Relaxed surfaces of CaCo7Si3 (I4/mmm)

Miller indices refer to the conventional cell with roughly a = 3.9 Å, c = 36.0 Å. A slab's termination, or an adsorbate's site, needn't be the most stable one. Unless it was free, the lattice is the bulk crystal's, which may come from another functional.

A (001) slab (2 Ca, 14 Co and 6 Si atoms, net moment 17.4 μB), relaxed in r2SCAN with the first 11 atoms held:
22
Lattice="3.9042 0 0 0 3.9042 0 0 0 31.9487" pbc="T T F"
Si 1.952 1.952 12.355
Co 1.952 0 13.574
Co 0 1.952 13.574
Si 0 0 14.835
Co 1.952 1.952 15.004
Co 1.952 0 16.326
Co 0 1.952 16.326
Co 0 0 17.779
Co 1.952 1.952 17.779
Co 1.952 0 19.233
Co 0 1.952 19.233
Si 0 0 7.65
Co 1.952 0 8.691
Co 0 1.952 8.691
Si 1.952 1.952 9.805
Ca 0 0 11.116
Co 1.952 1.952 20.578
Si 0 0 20.718
Co 1.952 0 21.98
Co 0 1.952 21.98
Si 1.952 1.952 23.245
Ca 0 0 24.315

A (105) slab (8 Ca, 56 Co and 24 Si atoms, net moment 74.3 μB), relaxed in r2SCAN with the first 52 atoms held:
88
Lattice="3.9042 0 0 -1.9521 20.7059 0 0 0 31.6101" pbc="T T F"
Co 1.952 15.185 11.788
Co 1.952 19.814 12.049
Ca 1.952 7.472 12.093
Co 0 11.817 12.202
Co 0 16.467 12.473
Si 1.952 0.183 12.624
Co 1.952 4.372 12.649
Co 1.952 12.983 12.825
Si 0 5.376 13.186
Co 0 9.636 13.249
Si 1.952 17.782 13.176
Co 0 14.265 13.51
Si 1.952 2.447 13.834
Si 1.952 10.748 13.844
Co 0 18.893 13.771
Co 1.952 15.546 14.195
Co 0 3.452 14.371
Si 0 7.641 14.396
Co 0 12.063 14.547
Co 0 16.713 14.818
Ca 0 0.352 14.927
Co 1.952 8.716 14.971
Co 1.952 13.345 15.232
Ca 1.952 5.631 15.536
Co 1.952 17.973 15.492
Co 0 9.976 15.645
Co 0 14.626 15.917
Co 1.952 2.531 16.092
Si 0 19.048 16.067
Co 1.952 11.143 16.268
Si 0 3.536 16.629
Si 1.952 15.941 16.62
Co 0 7.796 16.693
Co 0 12.424 16.953
Co 0 17.053 17.214
Si 1.952 0.607 17.277
Si 1.952 8.907 17.287
Co 1.952 13.706 17.638
Co 0 1.611 17.814
Si 0 5.8 17.84
Co 0 10.223 17.99
Co 0 14.872 18.262
Co 1.952 6.875 18.414
Ca 1.952 19.218 18.371
Co 1.952 11.504 18.675
Co 1.952 16.133 18.935
Ca 1.952 3.791 18.979
Co 0 8.136 19.088
Co 0 12.786 19.36
Co 1.952 0.691 19.536
Si 0 17.208 19.51
Co 1.952 9.302 19.711
Si 0 11.695 7.483
Co 1.952 12.574 8.169
Ca 1.952 9.514 8.544
Co 0 13.755 8.793
Co 1.952 6.31 9.403
Co 1.953 14.845 9.506
Si 0 7.333 9.738
Co 0 11.548 9.813
Co 0 16.155 10.095
Si 1.952 4.403 10.44
Si 1.952 12.625 10.436
Co 0 5.348 10.938
Si 0 9.505 10.918
Co 1.952 17.357 10.873
Co 0 13.957 11.123
Ca 0 2.228 11.429
Co 0 18.603 11.402
Co 1.952 10.578 11.514
Si 0 1.629 20.025
Co 0 6.13 20.116
Si 1.952 14.085 20.092
Co 0 10.568 20.365
Co 0 15.184 20.679
Si 0 19.406 20.7
Si 1.952 7.164 20.801
Co 1.952 11.831 21.012
Co 1.952 20.418 21.048
Co 0 8.427 21.439
Co -0.001 12.966 21.7
Ca 1.952 17.273 21.88
Co 1.952 9.63 22.089
Co 1.952 14.167 22.449
Co 0 10.788 22.71
Si 0 15.193 22.997
Si 1.952 11.964 23.406
Co 0 13.075 23.964

A (116) slab (10 Ca, 70 Co and 30 Si atoms, net moment 93.7 μB), relaxed in r2SCAN:
110
Lattice="5.5213 0 0 0 20.0515 0 0 0 27.509" pbc="T T F"
Co 2.761 10.945 7.592
Si 0 10.829 7.684
Si 0 4.795 8.032
Co 1.391 9.053 8.242
Co 4.13 9.053 8.242
Co 1.256 15.135 8.22
Co 4.265 15.135 8.22
Ca 2.761 6.047 8.334
Si 0 19.249 8.544
Co 0 13.138 8.626
Ca 2.761 0.383 8.75
Co 2.761 13.299 8.71
Si 0 7.215 8.826
Co 1.331 3.24 8.897
Co 4.19 3.24 8.897
Co 1.331 17.551 9.207
Co 4.191 17.551 9.207
Si 0 1.509 9.453
Co 1.422 11.407 9.502
Co 4.099 11.407 9.502
Co 2.761 15.753 9.839
Si 2.761 9.441 10.043
Co 0 9.568 10.073
Si 0 15.887 10.052
Si 2.761 3.691 10.506
Co 1.376 13.909 10.594
Co 4.146 13.909 10.594
Co 1.379 7.684 10.674
Co 4.142 7.684 10.674
Si 2.761 18.128 10.896
Ca 0 4.917 11.004
Co 1.38 2.028 11.209
Co 4.141 2.028 11.209
Co 0 12.066 11.348
Co 2.761 12.092 11.379
Si 2.761 6.002 11.471
Ca 0 19.261 11.505
Co 1.401 16.473 11.769
Co 4.121 16.473 11.769
Co 1.376 10.16 11.913
Co 4.145 10.16 11.913
Si 2.761 0.433 12.002
Co 0 14.602 12.391
Si 0 8.215 12.466
Co 2.761 8.366 12.544
Si 2.761 14.737 12.459
Si 0 2.477 12.933
Co 1.38 6.524 13.25
Co 4.141 6.524 13.25
Co 1.369 12.853 13.179
Co 4.153 12.853 13.179
Ca 2.761 3.719 13.525
Si 0 17.014 13.502
Co 1.397 0.904 13.754
Co 4.124 0.904 13.754
Co 0 10.929 13.754
Co 2.761 10.929 13.754
Si 0 4.845 14.007
Ca 2.761 18.14 13.984
Co 1.369 9.006 14.33
Co 4.153 9.006 14.33
Co 1.38 15.335 14.259
Co 4.141 15.335 14.259
Si 0 19.382 14.576
Si 2.761 7.122 15.05
Co 2.761 13.493 14.965
Si 0 13.644 15.043
Co 0 7.257 15.118
Si 2.761 1.374 15.507
Co 1.376 11.699 15.596
Co 4.145 11.699 15.596
Co 1.401 5.386 15.74
Co 4.121 5.386 15.74
Ca 0 2.598 16.004
Si 2.761 15.857 16.038
Co 2.761 9.767 16.13
Co 0 9.793 16.161
Co 1.38 19.831 16.3
Co 4.141 19.831 16.3
Ca 0 16.942 16.505
Si 2.761 3.731 16.613
Co 1.379 14.174 16.835
Co 4.142 14.174 16.835
Co 1.376 7.95 16.915
Co 4.146 7.95 16.915
Si 2.761 18.168 17.003
Co 0 12.291 17.436
Si 0 5.972 17.457
Si 2.761 12.418 17.466
Co 2.761 6.106 17.67
Co 1.422 10.452 18.007
Co 4.099 10.452 18.007
Si 0 0.298 18.056
Co 1.331 4.308 18.302
Co 4.191 4.308 18.302
Co 1.331 18.619 18.612
Co 4.19 18.619 18.612
Si 0 14.644 18.683
Ca 2.761 1.425 18.759
Co 2.761 8.56 18.799
Co 0 8.721 18.883
Si 0 2.61 18.965
Ca 2.761 15.812 19.175
Co 1.256 6.724 19.289
Co 4.265 6.724 19.289
Co 1.391 12.806 19.267
Co 4.13 12.806 19.267
Si 0 17.064 19.477
Si 0 11.03 19.825
Co 2.761 10.914 19.917

A (1 1 10) slab (10 Ca, 70 Co and 30 Si atoms, net moment 87.1 μB), relaxed in r2SCAN with the first 40 atoms held:
110
Lattice="5.5213 0 0 0 22.8911 0 0 0 26.0969" pbc="T T F"
Co 1.38 7.582 11.071
Co 4.141 7.582 11.071
Ca 0 0.932 11.235
Si 2.761 5.56 11.273
Si 2.761 19.278 11.261
Co 0 5.695 11.375
Co 1.38 3.722 11.614
Co 4.141 3.722 11.614
Si 0 15.565 11.915
Si 2.761 1.917 11.98
Co 1.38 13.761 12.281
Co 4.141 13.761 12.281
Co 2.761 11.788 12.52
Si 0 11.923 12.622
Si 0 21.095 12.634
Ca 2.761 16.551 12.659
Co 1.38 9.901 12.824
Co 4.141 9.901 12.824
Co 0 7.909 13.048
Co 2.761 7.909 13.048
Co 1.38 19.355 13.048
Co 4.141 19.355 13.048
Co 1.38 5.917 13.273
Co 4.141 5.917 13.273
Ca 2.761 22.158 13.438
Si 0 3.895 13.475
Si 0 17.614 13.463
Co 2.761 4.03 13.577
Co 1.38 2.057 13.816
Co 4.141 2.057 13.816
Si 2.761 13.901 14.117
Si 0 0.253 14.182
Co 1.38 12.096 14.483
Co 4.141 12.096 14.483
Co 0 10.123 14.722
Si 2.761 10.258 14.824
Si 2.761 19.431 14.836
Ca 0 14.886 14.862
Co 1.38 8.236 15.026
Co 4.141 8.236 15.026
Si 0 18.799 7.599
Co 1.339 17.063 7.996
Co 4.182 17.063 7.996
Co 2.761 15.15 8.147
Ca 2.761 19.911 8.078
Si 0 15.23 8.233
Si 0 1.492 8.336
Co 1.412 13.239 8.466
Co 4.109 13.239 8.466
Co 0 11.281 8.689
Co 2.761 11.268 8.688
Co 1.35 22.678 8.816
Co 4.172 22.678 8.816
Ca 2.761 2.658 8.919
Co 1.362 9.33 8.916
Co 4.159 9.33 8.916
Si 0 7.335 9.041
Si 0 20.887 9.008
Co 2.761 7.382 9.105
Co 1.363 5.484 9.451
Co 4.158 5.484 9.451
Si 0 3.602 9.724
Si 2.761 17.245 9.708
Co 1.384 15.442 10.118
Co 4.137 15.442 10.118
Co 0 13.467 10.284
Si 2.761 13.588 10.414
Ca 0 18.206 10.494
Si 2.761 22.77 10.506
Co 1.373 11.563 10.631
Co 4.148 11.563 10.631
Co 0 9.542 10.835
Co 2.761 9.548 10.83
Co 1.375 21.009 10.833
Co 4.146 21.009 10.833
Co 0 6.276 15.262
Co 2.761 6.27 15.267
Co 1.375 17.7 15.264
Co 4.146 17.7 15.264
Co 1.373 4.255 15.466
Co 4.148 4.255 15.466
Si 2.761 15.94 15.591
Ca 0 20.504 15.603
Si 2.761 2.23 15.683
Co 0 2.351 15.813
Co 1.384 0.376 15.979
Co 4.137 0.376 15.979
Si 0 12.216 16.373
Si 2.761 21.465 16.389
Co 1.363 10.334 16.646
Co 4.158 10.334 16.646
Co 2.761 8.436 16.992
Si 0 8.483 17.055
Si 0 17.822 17.089
Co 1.362 6.488 17.181
Co 4.159 6.488 17.181
Ca 2.761 13.16 17.178
Co 1.35 16.031 17.281
Co 4.172 16.031 17.281
Co 0 4.537 17.408
Co 2.761 4.55 17.409
Co 1.412 2.58 17.631
Co 4.109 2.58 17.631
Si 0 14.326 17.761
Si 0 0.588 17.864
Co 2.761 0.668 17.95
Ca 2.761 18.798 18.018
Co 1.339 21.646 18.101
Co 4.182 21.646 18.101
Si 0 19.91 18.498

A (001) slab (4 Ca, 28 Co and 12 Si atoms, net moment 35.7 μB), relaxed in r2SCAN with the first 24 atoms held:
44
Lattice="5.5213 0 0 0 5.5213 0 0 0 33.2812" pbc="T T F"
Ca 2.761 0 12.453
Ca 0 2.761 12.453
Si 0 0 13.688
Si 2.761 2.761 13.688
Co 1.38 1.38 14.907
Co 4.141 1.38 14.907
Co 1.38 4.141 14.907
Co 4.141 4.141 14.907
Si 2.761 0 16.168
Si 0 2.761 16.168
Co 0 0 16.336
Co 2.761 2.761 16.336
Co 1.38 1.38 17.659
Co 4.141 1.38 17.659
Co 1.38 4.141 17.659
Co 4.141 4.141 17.659
Co 0 0 19.112
Co 2.761 0 19.112
Co 0 2.761 19.112
Co 2.761 2.761 19.112
Co 1.38 1.38 20.565
Co 4.141 1.38 20.565
Co 1.38 4.141 20.565
Co 4.141 4.141 20.565
Ca 0 0 7.751
Si 2.761 0 8.899
Si 0 2.761 8.9
Co 1.39 1.39 9.997
Co 4.131 1.39 9.997
Co 1.39 4.131 9.997
Co 4.131 4.131 9.997
Si 0 0 11.12
Si 2.761 2.761 11.147
Co 0 0 21.899
Co 2.761 2.761 21.899
Si 2.761 0 22.042
Si 0 2.761 22.05
Co 1.384 1.376 23.314
Co 4.137 1.376 23.314
Co 1.384 4.145 23.314
Co 4.137 4.145 23.314
Si 0 0 24.518
Si 2.761 2.761 24.517
Ca 0 2.761 25.592

A (118) slab (10 Ca, 70 Co and 30 Si atoms, net moment 90.9 μB), relaxed in r2SCAN with the first 37 atoms held:
110
Lattice="5.5213 0 0 2.7607 21.3403 0 0 0 26.4025" pbc="T T F"
Si 2.761 18.179 11.216
Si 5.521 2.414 11.361
Co 1.38 10.442 11.376
Co 4.141 10.442 11.376
Co 2.761 8.484 11.805
Co 5.521 8.484 11.805
Co 1.38 6.526 12.235
Co 4.141 6.526 12.235
Si 5.521 14.554 12.25
Si 5.521 20.128 12.395
Si 2.761 4.536 12.644
Co 5.521 4.68 12.732
Co 4.141 12.796 12.8
Co 6.902 12.796 12.8
Ca 2.761 15.611 12.889
Co 4.141 18.44 12.987
Co 6.902 18.44 12.987
Ca 2.761 21.269 13.084
Co 1.38 2.743 13.173
Co 4.141 2.743 13.173
Co 2.761 10.859 13.242
Si 5.521 11.003 13.329
Si 5.521 16.751 13.579
Si 2.761 0.985 13.723
Co 1.38 9.013 13.739
Co 4.141 9.013 13.739
Co 2.761 7.055 14.168
Co 5.521 7.055 14.168
Co 1.38 5.097 14.597
Co 4.141 5.097 14.597
Si 2.761 13.125 14.612
Si 2.761 18.7 14.757
Si 5.521 3.107 15.007
Co 2.761 3.252 15.094
Co 4.141 11.368 15.163
Co 6.902 11.368 15.163
Ca 5.521 14.182 15.251
Co 1.402 9.518 7.624
Co 4.119 9.519 7.624
Si 5.521 17.33 7.628
Si 2.765 1.646 7.764
Si 2.76 7.569 7.922
Co 5.522 7.634 7.968
Ca 2.761 18.488 7.994
Ca 5.524 2.842 8.224
Co 4.184 15.64 8.203
Co 6.86 15.64 8.204
Co 4.182 21.329 8.441
Co 6.853 21.331 8.442
Co 1.398 5.749 8.477
Co 4.125 5.75 8.476
Co 2.761 13.735 8.527
Si 5.521 13.841 8.614
Si 5.52 19.557 8.815
Si 2.761 3.879 8.914
Co 4.117 11.852 8.988
Co 6.926 11.853 8.988
Co 5.522 9.932 9.442
Co 2.76 9.96 9.429
Co 1.371 7.977 9.905
Co 4.15 7.977 9.905
Si 2.763 15.99 9.883
Si 5.516 0.236 10.103
Si 5.521 6.004 10.287
Co 2.761 6.105 10.356
Co 4.138 14.228 10.467
Co 6.905 14.23 10.468
Ca 5.521 17.033 10.566
Co 4.149 19.855 10.619
Co 6.893 19.852 10.619
Ca 2.756 1.398 10.738
Co 1.378 4.185 10.787
Co 4.143 4.185 10.788
Co 5.522 12.296 10.827
Si 2.76 12.419 10.934
Co 4.145 17.025 15.357
Co 6.896 17.026 15.357
Ca 5.522 19.845 15.412
Co 4.146 1.333 15.55
Co 1.375 1.334 15.55
Co 5.521 9.446 15.614
Si 2.761 9.571 15.687
Si 2.76 15.301 15.871
Co 1.393 7.578 16.09
Co 4.129 7.578 16.09
Si 2.761 20.903 16.107
Co 2.761 5.649 16.517
Co 5.522 5.647 16.511
Co 1.35 3.658 16.946
Co 4.171 3.658 16.945
Si 5.521 11.684 17.046
Si 5.521 17.333 17.163
Si 2.761 1.739 17.406
Co 1.363 9.82 17.492
Co 4.159 9.819 17.492
Co 4.178 15.57 17.528
Co 6.865 15.571 17.529
Co 5.521 1.789 17.562
Ca 2.761 12.712 17.738
Co 4.187 21.25 17.806
Co 6.854 21.249 17.804
Co 2.76 7.949 18.023
Ca 2.76 18.378 17.989
Si 5.522 7.997 18.07
Si 5.522 13.937 18.195
Co 1.363 5.991 18.383
Co 4.158 5.991 18.383
Si 5.521 19.53 18.352
Co 2.761 4.084 18.775
Co 5.521 4.112 18.835

A (118) slab (10 Ca, 70 Co and 30 Si atoms, net moment 90.4 μB), relaxed in r2SCAN with the first 43 atoms held:
110
Lattice="5.5213 0 0 2.7607 21.3403 0 0 0 26.8164" pbc="T T F"
Si 2.761 21.036 11.201
Si 5.521 5.271 11.346
Co 4.141 13.299 11.361
Co 6.902 13.299 11.361
Co 2.761 11.341 11.79
Co 5.521 11.341 11.79
Co 1.38 9.383 12.219
Co 4.141 9.383 12.219
Si 5.521 17.411 12.235
Si 2.761 1.645 12.38
Si 2.761 7.393 12.629
Co 5.521 7.537 12.716
Co 4.141 15.653 12.785
Co 6.902 15.653 12.785
Ca 2.761 18.468 12.874
Co 4.141 21.297 12.971
Co 6.902 21.297 12.971
Ca 5.521 2.785 13.069
Co 1.38 5.6 13.158
Co 4.141 5.6 13.158
Co 2.761 13.716 13.227
Si 5.521 13.86 13.314
Si 5.521 19.608 13.563
Si 2.761 3.842 13.708
Co 4.141 11.87 13.723
Co 6.902 11.87 13.723
Co 2.761 9.912 14.153
Co 5.521 9.912 14.153
Co 1.38 7.954 14.582
Co 4.141 7.954 14.582
Si 2.761 15.982 14.597
Si 5.521 0.217 14.742
Si 5.521 5.964 14.991
Co 2.761 6.109 15.079
Co 4.141 14.225 15.147
Co 6.902 14.225 15.147
Ca 5.521 17.039 15.236
Co 4.141 19.868 15.334
Co 6.902 19.868 15.334
Ca 2.761 1.357 15.431
Co 1.38 4.171 15.52
Co 4.141 4.171 15.52
Co 5.521 12.287 15.589
Si 5.522 20.193 7.611
Si 2.766 4.518 7.741
Ca 5.523 0.016 7.977
Si 2.76 10.456 8.048
Co 5.523 10.588 7.965
Ca 5.524 5.691 8.218
Co 4.187 18.493 8.184
Co 6.857 18.492 8.183
Co 1.43 2.858 8.432
Co 4.088 2.86 8.429
Co 1.374 8.641 8.466
Co 4.149 8.644 8.465
Co 2.76 16.6 8.536
Si 5.521 16.682 8.615
Si 2.76 1.078 8.8
Si 2.762 6.774 8.88
Co 4.099 14.725 9.038
Co 6.943 14.726 9.037
Co 2.759 12.715 9.27
Co 5.521 12.817 9.426
Co 4.17 10.864 9.903
Co 6.872 10.863 9.903
Si 2.762 18.851 9.867
Si 5.517 3.094 10.087
Si 5.521 8.847 10.285
Co 2.761 8.973 10.344
Co 4.136 17.1 10.464
Co 6.906 17.1 10.463
Co 1.388 1.372 10.603
Co 4.134 1.369 10.605
Ca 5.521 19.892 10.55
Ca 2.756 4.262 10.72
Co 1.381 7.044 10.768
Co 4.14 7.045 10.769
Co 5.522 15.145 10.83
Si 2.76 15.287 10.942
Si 2.761 12.418 15.664
Si 2.763 18.149 15.861
Si 5.52 2.419 16.143
Co 1.399 10.429 16.068
Co 4.123 10.428 16.068
Co 2.761 8.487 16.531
Co 5.522 8.499 16.525
Co 1.365 6.527 16.927
Co 4.156 6.528 16.927
Si 5.52 14.539 17.015
Si 5.522 20.166 17.136
Si 2.761 4.513 17.313
Co 5.521 4.613 17.5
Co 4.155 12.683 17.472
Co 6.885 12.686 17.472
Co 4.184 18.4 17.524
Co 6.86 18.401 17.523
Ca 2.757 15.559 17.738
Co 1.414 2.748 17.904
Co 4.105 2.748 17.903
Co 2.76 10.833 18.013
Ca 2.76 21.202 17.986
Si 5.522 10.883 18.055
Si 5.516 16.748 18.203
Si 2.76 0.996 18.363
Co 1.358 8.916 18.404
Co 4.163 8.916 18.404
Co 2.761 7.004 18.821
Co 5.522 6.96 18.845
Co 1.471 5.065 19.187
Co 4.05 5.064 19.187

A (103) slab (6 Ca, 42 Co and 18 Si atoms, net moment 55.3 μB), relaxed in r2SCAN with the first 28 atoms held:
66
Lattice="3.9042 0 0 -1.9521 19.1772 0 0 0 27.2546" pbc="T T F"
Co 0 17.648 11.501
Co 1.952 5.118 11.582
Si 1.952 11.605 11.613
Si 0 6.202 11.93
Co 1.952 19.009 11.937
Co 0 13.024 12.068
Si 1.952 0.992 12.309
Co 1.952 14.408 12.512
Si 0 8.647 12.714
Co 0 15.792 12.956
Si 1.952 3.437 13.093
Co 1.952 9.808 13.086
Co 0 4.522 13.441
Si 1.952 17.212 13.411
Co 0 11.169 13.523
Co 0 18.412 13.796
Co 1.952 12.428 13.927
Ca 1.952 6.875 14.196
Co 0 13.812 14.371
Ca 0 1.572 14.545
Co 1.952 15.196 14.814
Co 0 9.212 14.945
Co 0 16.455 15.218
Co 1.952 3.926 15.3
Si 1.952 10.412 15.33
Si 0 5.01 15.648
Co 1.952 17.816 15.655
Co 0 11.832 15.786
Co 0 11.913 7.593
Si 1.952 13.103 7.952
Co 0 14.389 8.414
Si 0 10.016 8.931
Co 1.952 15.64 8.85
Co 0 16.938 9.242
Si 1.952 4.8 9.318
Co 1.952 11.114 9.295
Si 1.952 18.287 9.646
Co 0 12.426 9.805
Co 0.001 5.529 9.868
Co 1.952 0.257 10.128
Ca 1.952 8.07 10.274
Co 1.952 13.659 10.284
Ca 0 2.725 10.644
Co 0 15.03 10.679
Co 0 10.412 11.202
Co 1.952 16.392 11.151
Si 0 18.973 16.078
Co 1.952 13.194 16.222
Si 0 7.489 16.534
Si 1.952 2.201 16.733
Co 0 14.546 16.659
Co 1.952 8.666 16.831
Co 0 3.301 17.123
Si 1.952 15.994 17.094
Co 0 9.946 17.234
Co 1.952 11.253 17.527
Co 0 17.167 17.523
Ca 1.952 5.615 18.009
Co 0 12.569 18.078
Co 1.952 13.974 18.394
Ca 0 0.296 18.519
Co 1.952 2.841 18.818
Co 0 15.151 18.912
Co 1.952 16.431 19.31
Si 0 3.54 19.388
Si 0 17.384 19.844

A (1 1 10) slab (10 Ca, 70 Co and 30 Si atoms, net moment 90 μB), relaxed in r2SCAN with the first 37 atoms held:
110
Lattice="5.5213 0 0 0 22.8911 0 0 0 25.7309" pbc="T T F"
Co 1.38 7.582 11.071
Co 4.141 7.582 11.071
Ca 0 0.932 11.235
Si 2.761 5.56 11.273
Si 2.761 19.278 11.261
Co 0 5.695 11.375
Co 1.38 3.722 11.614
Co 4.141 3.722 11.614
Si 0 15.565 11.915
Si 2.761 1.917 11.98
Co 1.38 13.761 12.281
Co 4.141 13.761 12.281
Co 2.761 11.788 12.52
Si 0 11.923 12.622
Si 0 21.095 12.634
Ca 2.761 16.551 12.659
Co 1.38 9.901 12.824
Co 4.141 9.901 12.824
Co 0 7.909 13.048
Co 2.761 7.909 13.048
Co 1.38 19.355 13.048
Co 4.141 19.355 13.048
Co 1.38 5.917 13.273
Co 4.141 5.917 13.273
Ca 2.761 22.158 13.438
Si 0 3.895 13.475
Si 0 17.614 13.463
Co 2.761 4.03 13.577
Co 1.38 2.057 13.816
Co 4.141 2.057 13.816
Si 2.761 13.901 14.117
Si 0 0.253 14.182
Co 1.38 12.096 14.483
Co 4.141 12.096 14.483
Co 0 10.123 14.722
Si 2.761 10.258 14.824
Si 2.761 19.431 14.836
Si 0 18.791 7.597
Si 2.761 5.482 7.697
Co 1.337 17.055 7.998
Co 4.184 17.055 7.998
Co 2.761 15.143 8.146
Ca 2.761 19.902 8.072
Si 0 15.223 8.234
Si 0 1.46 8.337
Co 1.413 13.233 8.463
Co 4.108 13.233 8.463
Co 0 11.275 8.692
Co 2.761 11.258 8.679
Co 1.352 22.659 8.816
Co 4.17 22.659 8.816
Ca 2.761 2.627 8.879
Co 1.363 9.312 8.921
Co 4.159 9.312 8.921
Co 2.761 7.393 8.993
Si 0 20.876 9.009
Si 0 7.323 9.094
Co 1.356 5.456 9.414
Co 4.166 5.456 9.414
Si 0 3.594 9.705
Si 2.761 17.24 9.707
Co 1.384 15.438 10.12
Co 4.137 15.438 10.12
Co 0 13.46 10.282
Si 2.761 13.584 10.413
Ca 0 18.204 10.495
Si 2.761 22.764 10.503
Co 1.375 11.56 10.627
Co 4.146 11.56 10.627
Co 0 9.541 10.835
Co 2.761 9.545 10.831
Co 1.373 21.004 10.835
Co 4.148 21.004 10.835
Ca 0 14.864 14.824
Co 1.404 8.24 15.01
Co 4.118 8.24 15.01
Co 1.388 17.69 15.237
Co 4.133 17.69 15.237
Co 0 6.279 15.268
Co 2.761 6.253 15.271
Co 1.371 4.249 15.467
Co 4.15 4.249 15.467
Si 2.761 15.912 15.598
Ca 0 20.441 15.644
Si 2.761 2.222 15.676
Co 0 2.338 15.796
Co 1.377 0.384 16.001
Co 4.144 0.384 16.001
Si 0 12.226 16.373
Si 2.761 21.462 16.417
Co 1.365 10.35 16.643
Co 4.156 10.35 16.643
Si 0 8.512 17.042
Co 2.761 8.464 16.989
Si 0 17.682 17.008
Co 1.36 6.537 17.182
Co 4.161 6.537 17.182
Ca 2.761 13.161 17.189
Co 1.364 15.982 17.282
Co 4.158 15.982 17.282
Co 0 4.6 17.404
Co 2.761 4.622 17.407
Co 1.45 2.653 17.596
Co 4.072 2.653 17.596
Si 0 14.315 17.751
Si 0 0.804 17.914
Ca 2.761 18.721 17.877
Co 2.761 0.656 18.008
Co 1.239 21.782 18.129
Co 4.283 21.782 18.129

A (116) slab (10 Ca, 70 Co and 30 Si atoms, net moment 94.6 μB), relaxed in r2SCAN:
110
Lattice="5.5213 0 0 0 20.0515 0 0 0 27.8121" pbc="T T F"
Co 0 19.318 7.506
Si 2.761 19.087 7.659
Si 0 7.089 8.23
Co 1.287 17.388 8.332
Co 4.235 17.388 8.332
Ca 2.761 8.302 8.538
Co 1.511 11.266 8.489
Co 4.01 11.266 8.489
Si 0 1.493 8.694
Ca 2.761 2.673 8.918
Co 0 15.461 8.901
Co 2.761 15.516 8.912
Co 1.342 5.536 9.062
Co 4.179 5.536 9.062
Si 0 9.478 9.072
Co 1.401 19.914 9.347
Co 4.12 19.914 9.347
Co 1.427 13.593 9.462
Co 4.094 13.593 9.462
Si 0 3.82 9.595
Co 2.761 18.03 10.019
Si 0 18.209 10.125
Co 0 11.835 10.173
Si 2.761 11.746 10.338
Si 2.761 5.985 10.681
Co 1.38 16.244 10.717
Co 4.141 16.244 10.717
Co 1.369 9.978 10.92
Co 4.153 9.978 10.92
Si 2.761 0.406 11.101
Ca 0 7.21 11.19
Co 0 14.332 11.295
Co 2.761 14.312 11.318
Co 1.375 4.317 11.361
Co 4.146 4.317 11.361
Ca 0 1.518 11.664
Si 2.761 8.311 11.668
Co 1.389 18.76 11.887
Co 4.132 18.76 11.887
Co 1.348 12.475 12.084
Co 4.174 12.475 12.084
Si 2.761 2.729 12.161
Co 0 16.879 12.525
Si 2.761 17.019 12.591
Si 0 10.545 12.71
Co 2.761 10.706 12.788
Si 0 4.766 13.091
Co 1.384 15.084 13.202
Co 4.138 15.084 13.202
Co 1.378 8.828 13.436
Co 4.143 8.828 13.436
Si 0 19.286 13.637
Ca 2.761 6.003 13.678
Co 1.391 3.184 13.906
Co 4.13 3.184 13.906
Co 0 13.21 13.906
Co 2.761 13.21 13.906
Ca 2.761 0.365 14.134
Si 0 7.134 14.175
Co 1.378 17.592 14.376
Co 4.143 17.592 14.376
Co 1.384 11.336 14.61
Co 4.138 11.336 14.61
Si 0 1.603 14.721
Co 2.761 15.714 15.024
Si 0 15.875 15.102
Si 2.761 9.401 15.221
Co 0 9.54 15.287
Si 2.761 3.639 15.651
Co 1.348 13.945 15.728
Co 4.174 13.945 15.728
Co 1.389 7.66 15.925
Co 4.132 7.66 15.925
Ca 0 4.851 16.148
Si 2.761 18.109 16.144
Co 1.375 2.051 16.451
Co 4.146 2.051 16.451
Co 0 12.088 16.517
Co 2.761 12.108 16.495
Ca 0 19.21 16.622
Si 2.761 5.962 16.711
Co 1.369 16.442 16.892
Co 4.153 16.442 16.892
Si 2.761 0.384 17.131
Co 1.38 10.176 17.095
Co 4.141 10.176 17.095
Si 2.761 14.674 17.474
Co 0 14.585 17.64
Si 0 8.211 17.687
Co 2.761 8.39 17.793
Si 0 2.549 18.217
Co 1.427 12.827 18.35
Co 4.094 12.827 18.35
Co 1.401 6.506 18.465
Co 4.12 6.506 18.465
Si 0 16.942 18.741
Co 1.342 0.832 18.75
Co 4.179 0.832 18.75
Ca 2.761 3.695 18.894
Co 2.761 10.904 18.9
Co 0 10.959 18.911
Si 0 4.875 19.118
Co 1.511 15.154 19.323
Co 4.01 15.154 19.323
Ca 2.761 18.118 19.274
Co 1.287 9.032 19.48
Co 4.235 9.032 19.48
Si 0 19.331 19.582
Si 2.761 7.333 20.153
Co 0 7.102 20.306
